Relaxed point defects in Sr2ZnSi3 (Fmmm)

Each is one defect in a periodic cell, named by the atoms that it adds and removes. Nearby atoms may have rearranged, and its site needn't be the most stable one. Unless it was free, the lattice is the bulk crystal's, which may come from another functional.

One Sr vacancy (Si24Sr15Zn8), relaxed in r2SCAN:
47
Lattice="0 9.4208 0 -8.2483 -4.7104 -7.14 -8.2483 4.7104 7.14" pbc="T T T"
Sr -8.223 -2.422 -7.1
Si -8.252 4.641 -4.784
Zn -8.217 -0.01 -4.746
Sr -10.267 -2.355 -3.57
Sr -10.318 2.355 -3.57
Sr -6.186 2.355 -3.57
Zn -12.373 0.009 -2.369
Zn -4.155 -0.01 -2.394
Si -8.252 0.07 -2.356
Si -4.121 4.641 -2.356
Si -12.373 4.699 -2.366
Zn -8.217 4.721 -2.394
Si -14.435 -0.014 -1.177
Si -10.312 0.007 -1.184
Si -6.196 0.017 -1.186
Si -2.078 -0.006 -1.189
Si -14.434 4.725 -1.177
Si -10.295 4.717 -1.189
Si -6.176 4.693 -1.186
Si -2.061 4.703 -1.184
Sr -8.253 2.309 0.007
Sr -12.397 2.422 0.04
Sr -4.12 2.401 0.007
Sr -12.368 7.02 -0.007
Sr -4.149 6.999 -0.04
Sr -8.223 7.132 -0.04
Si -14.425 4.728 1.186
Si -10.309 4.718 1.184
Si -6.186 4.696 1.177
Si -2.046 4.704 1.189
Si -14.444 9.403 1.186
Si -10.326 9.427 1.189
Si -6.186 9.435 1.177
Si -2.063 9.413 1.184
Zn -8.247 4.719 2.369
Si -4.124 4.722 2.366
Si -12.369 4.78 2.356
Zn -12.404 9.431 2.394
Si -8.248 9.409 2.366
Zn -4.125 9.412 2.369
Sr -10.354 2.355 3.57
Sr -6.186 2.355 3.57
Sr -10.303 7.066 3.57
Sr -6.186 7.066 3.57
Si -8.248 4.722 4.774
Zn -8.247 9.412 4.771
Sr -8.253 11.822 7.133

One Zn vacancy (Si24Sr16Zn7), relaxed in r2SCAN:
47
Lattice="0 9.4208 0 -8.2483 -4.7104 -7.14 -8.2483 4.7104 7.14" pbc="T T T"
Zn -8.248 0 -4.754
Si -8.248 4.71 -4.775
Sr -10.265 2.426 -3.539
Sr -6.232 2.426 -3.539
Sr -10.265 6.995 -3.539
Sr -6.232 6.995 -3.539
Zn -12.342 0 -2.378
Si -8.248 0 -2.358
Zn -4.155 0 -2.378
Si -12.378 4.71 -2.333
Si -4.119 4.71 -2.333
Si -14.411 0 -1.207
Si -10.306 0 -1.174
Si -6.191 0 -1.174
Si -2.085 0 -1.207
Si -14.452 4.71 -1.187
Si -10.282 4.71 -1.192
Si -6.214 4.71 -1.192
Si -2.045 4.71 -1.187
Sr 0 2.29 0
Sr -12.362 2.425 -0.003
Sr -8.248 2.357 -0.028
Sr -4.135 2.425 -0.003
Sr -12.362 6.996 -0.003
Sr -4.135 6.996 -0.003
Sr -8.248 7.064 -0.028
Sr 0 7.131 0
Si -14.445 4.71 1.19
Si -10.345 4.71 1.182
Si -6.151 4.71 1.182
Si -2.051 4.71 1.19
Si -14.446 9.421 1.154
Si -10.308 9.421 1.188
Si -6.188 9.421 1.188
Si -2.05 9.421 1.154
Si -12.394 4.71 2.384
Zn -8.248 4.71 2.356
Si -4.103 4.71 2.384
Zn -12.385 9.421 2.38
Si -8.248 9.421 2.368
Zn -4.112 9.421 2.38
Sr -10.314 2.357 3.57
Sr -6.183 2.357 3.57
Sr -10.314 7.064 3.57
Sr -6.183 7.064 3.57
Si -8.248 4.71 4.763
Zn -8.248 9.421 4.764

One Si vacancy (Si23Sr16Zn8), relaxed in r2SCAN:
47
Lattice="0 9.4208 0 -8.2483 -4.7104 -7.14 -8.2483 4.7104 7.14" pbc="T T T"
Zn -8.25 0 -4.776
Si -8.268 4.71 -4.78
Sr -10.295 2.361 -3.563
Sr -6.178 2.43 -3.556
Sr -6.178 6.991 -3.556
Sr -10.295 7.06 -3.563
Si -8.232 0 -2.376
Zn -4.143 0 -2.392
Zn -8.195 4.71 -2.354
Si -4.146 4.71 -2.374
Zn -12.337 0 -2.348
Si -12.38 4.71 -2.343
Si -14.44 0 -1.181
Si -10.266 0 -1.185
Si -6.182 0 -1.181
Si -2.11 0 -1.184
Si -14.439 4.71 -1.188
Si -10.299 4.71 -1.199
Si -2.054 4.71 -1.232
Sr -0.017 2.298 0.001
Sr -12.359 2.411 -0.001
Sr -8.226 2.362 0.008
Sr -4.163 2.484 -0.013
Sr -4.163 6.937 -0.013
Sr -12.359 7.01 -0.001
Sr -8.226 7.059 0.008
Sr -0.017 7.122 0.001
Si -14.444 4.71 1.174
Si -10.306 4.71 1.194
Si -6.197 4.71 1.169
Si -2.081 4.71 1.176
Si -14.426 9.421 1.188
Si -10.274 9.421 1.154
Si -6.176 9.421 1.189
Si -2.083 9.421 1.164
Si -12.389 4.71 2.359
Zn -8.223 4.71 2.418
Si -4.152 4.71 2.415
Zn -12.317 9.421 2.37
Si -8.234 9.421 2.366
Zn -4.122 9.421 2.384
Sr -6.183 2.379 3.568
Sr -6.183 7.042 3.568
Sr -10.325 7.085 3.572
Sr -10.325 11.757 3.572
Si -8.289 4.71 4.802
Zn -8.233 9.421 4.777
